Relaxed crystal structures

YMgAuO3 (R3m), relaxed in r2SCAN:
{"group": "R3m", "cell": {"a": 3.458, "c": 25.639}, "sites": [["Y", "3a", 0, 0, 0], ["Mg", "3a", 0, 0, 0.2152], ["Au", "3a", 0, 0, 0.7874], ["O", "3a", 0, 0, 0.2918], ["O", "3a", 0, 0, 0.7085], ["O", "3a", 0, 0, 0.8674]]}

YMgAuO3 (P21/m), relaxed in r2SCAN:
{"group": "P2_1/m", "cell": {"a": 5.643, "b": 3.424, "c": 8.698, "beta": 101.21}, "sites": [["Y", "2e", 0.0165, 0.75, 0.3261], ["Mg", "2e", 0.5129, 0.25, 0.343], ["Au", "2e", 0.2737, 0.75, 0.0065], ["O", "2e", 0.3576, 0.75, 0.244], ["O", "2e", 0.7952, 0.25, 0.2329], ["O", "2e", 0.7602, 0.75, 0.513]]}

YMgAuO3 (P21/c), relaxed in r2SCAN:
{"group": "P2_1/a", "cell": {"a": 6.117, "b": 6.548, "c": 8.927, "beta": 104.56}, "sites": [["Y", "4e", 0.0683, 0.6312, 0.3519], ["Mg", "4e", 0.0469, 0.1617, 0.2919], ["Au", "4e", 0.2682, 0.6024, 0.0135], ["O", "4e", 0.3685, 0.5917, 0.2503], ["O", "4e", 0.3263, 0.1147, 0.2213], ["O", "4e", 0.8313, 0.6703, 0.5129]]}

YMgAuO3 (P3), relaxed in r2SCAN:
{"group": "P3", "cell": {"a": 6.132, "c": 31.639}, "sites": [["Y", "3d", 0.3166, 0.0015, 0], ["O", "1a", 0, 0, 0.0387], ["O", "3d", 0.5035, -0.0031, 0.0549], ["Mg", "1c", "2/3", "1/3", 0.0896], ["Mg", "3d", 0.1751, 0.3423, 0.092], ["O", "1b", "1/3", "2/3", 0.1298], ["O", "3d", 0.3275, 0.1623, 0.1267], ["Mg", "1a", 0, 0, 0.1674], ["Mg", "3d", 0.4989, -0.0027, 0.1675], ["O", "1c", "2/3", "1/3", 0.2005], ["O", "3d", 0.1597, 0.3228, 0.2043], ["Mg", "1b", "1/3", "2/3", 0.2485], ["Mg", "3d", 0.3573, 0.1741, 0.2421], ["O", "3d", 0.5083, 0.005, 0.2732], ["Au", "3d", 0.583, 0.0034, 0.3354], ["O", "3d", 0.6684, 0.0002, 0.3978], ["Y", "1a", 0, 0, 0.4278], ["Y", "1b", "1/3", "2/3", 0.4278], ["Y", "1c", "2/3", "1/3", 0.4281], ["O", "3d", 0.3326, -0.0003, 0.4612], ["Au", "3d", 0.3328, -0.0002, 0.5246], ["O", "3d", 0.3334, 0, 0.5889], ["Y", "3d", 0.6667, 0, 0.6188], ["O", "1a", 0, 0, 0.6522], ["O", "1b", "1/3", "2/3", 0.6522], ["O", "1c", "2/3", "1/3", 0.6522], ["Au", "1a", 0, 0, 0.7155], ["Au", "1b", "1/3", "2/3", 0.7156], ["Au", "1c", "2/3", "1/3", 0.7155], ["O", "1a", 0, 0, 0.7799], ["O", "1b", "1/3", "2/3", 0.7799], ["O", "1c", "2/3", "1/3", 0.7799], ["Y", "3d", 0.3333, 0, 0.8098], ["O", "3d", 0.3331, 0.3331, 0.8432], ["Au", "3d", 0.338, 0.3384, 0.9065], ["O", "3d", 0.3465, 0.3476, 0.9708]]}

YMgAuO3 (R-3m), relaxed in r2SCAN:
{"group": "R-3m", "cell": {"a": 3.453, "c": 51.544}, "sites": [["Y", "3a", 0, 0, 0], ["Y", "3b", 0, 0, 0.5], ["Mg", "6c", 0, 0, 0.3924], ["Au", "6c", 0, 0, 0.1069], ["O", "6c", 0, 0, 0.3546], ["O", "6c", 0, 0, 0.0673], ["O", "6c", 0, 0, 0.1463]]}

YMgAuO3 (C2/m), relaxed in r2SCAN:
{"group": "C2/m", "cell": {"a": 14.383, "b": 3.283, "c": 8.457, "beta": 107.81}, "sites": [["Y", "4i", -0.0117, 0, 0.8165], ["Mg", "4i", 0.5975, 0, 0.6049], ["Au", "4i", 0.7288, 0, 0.1466], ["O", "4i", 0.5838, 0, 0.038], ["O", "4i", 0.4577, 0, 0.6344], ["O", "4i", 0.1249, 0, 0.729]]}

YMgAuO3 (C2/m), relaxed in r2SCAN:
{"group": "C2/m", "cell": {"a": 16.768, "b": 3.498, "c": 7.196, "beta": 108.6}, "sites": [["Y", "4i", 0.1627, 0, 0.0313], ["Mg", "4i", 0.5439, 0, 0.2028], ["Au", "4i", 0.8255, 0, 0.4415], ["O", "4i", 0.7523, 0, 0.1588], ["O", "4i", 0.5751, 0, 0.944], ["O", "4i", 0.0976, 0, 0.2776]]}

YMgAuO3 (P3m1), relaxed in r2SCAN:
{"group": "P3m1", "cell": {"a": 3.464, "c": 17.094}, "sites": [["Y", "1a", 0, 0, 0], ["O", "1b", "1/3", "2/3", 0.0617], ["Mg", "1b", "1/3", "2/3", 0.1765], ["O", "1a", 0, 0, 0.2046], ["Mg", "1a", 0, 0, 0.3193], ["O", "1b", "1/3", "2/3", 0.3402], ["Au", "1b", "1/3", "2/3", 0.4604], ["O", "1b", "1/3", "2/3", 0.5785], ["Y", "1a", 0, 0, 0.6417], ["O", "1c", "2/3", "1/3", 0.7004], ["Au", "1c", "2/3", "1/3", 0.8196], ["O", "1c", "2/3", "1/3", 0.9373]]}

YMgAuO3 (Cm), relaxed in r2SCAN:
{"group": "Cm", "cell": {"a": 5.784, "b": 9.923, "c": 8.77, "beta": 102.82}, "sites": [["Y", "2a", 0, 0, 0], ["Y", "4b", 0.0625, 0.1672, 0.6538], ["Mg", "2a", 0.5681, 0, 0.6671], ["Mg", "4b", 0.4951, 0.1652, 0.9804], ["Au", "2a", 0.756, 0, 0.3126], ["Au", "4b", 0.2881, 0.1679, 0.3121], ["O", "2a", 0.276, 0, 0.817], ["O", "2a", 0.6654, 0, 0.0755], ["O", "2a", 0.834, 0, 0.5505], ["O", "4b", 0.2097, 0.1826, 0.0745], ["O", "4b", 0.2812, 0.3365, 0.8139], ["O", "4b", 0.3726, 0.1524, 0.5507]]}

YMgAuO3 (P63mc), relaxed in r2SCAN:
{"group": "P6_3mc", "cell": {"a": 3.458, "c": 17.097}, "sites": [["Y", "2b", "1/3", "2/3", 0], ["O", "2a", 0, 0, 0.0623], ["Mg", "2a", 0, 0, 0.1772], ["O", "2b", "1/3", "2/3", 0.199], ["Au", "2b", "1/3", "2/3", 0.3189], ["O", "2b", "1/3", "2/3", 0.4372]]}

YMgAuO3 (P21/c), relaxed in r2SCAN:
{"group": "P2_1/a", "cell": {"a": 6.07, "b": 6.341, "c": 9.005, "beta": 97.37}, "sites": [["Y", "4e", 0.1349, 0.6205, 0.3675], ["Mg", "4e", 0.1047, 0.155, 0.2645], ["Au", "4e", 0.7508, 0.6033, 0.0173], ["O", "4e", 0.7774, 0.6055, 0.2466], ["O", "4e", 0.7844, 0.1046, 0.2115], ["O", "4e", 0.401, 0.7794, 0.5319]]}

YCuMgO3 (R3m), relaxed in r2SCAN:
{"group": "R3m", "cell": {"a": 3.443, "c": 24.591}, "sites": [["Y", "3a", 0, 0, 0], ["Mg", "3a", 0, 0, 0.2098], ["Cu", "3a", 0, 0, 0.7844], ["O", "3a", 0, 0, 0.2895], ["O", "3a", 0, 0, 0.7109], ["O", "3a", 0, 0, 0.8589]]}

YCuMgO3 (P21/c), relaxed in r2SCAN:
{"group": "P2_1/a", "cell": {"a": 6.066, "b": 6.52, "c": 8.595, "beta": 105.28}, "sites": [["Y", "4e", 0.063, 0.6297, 0.3444], ["Mg", "4e", 0.0401, 0.1595, 0.2848], ["Cu", "4e", 0.2715, 0.6027, 0.0119], ["O", "4e", 0.3591, 0.5948, 0.2325], ["O", "4e", 0.3174, 0.1156, 0.2067], ["O", "4e", 0.8286, 0.6701, 0.5131]]}
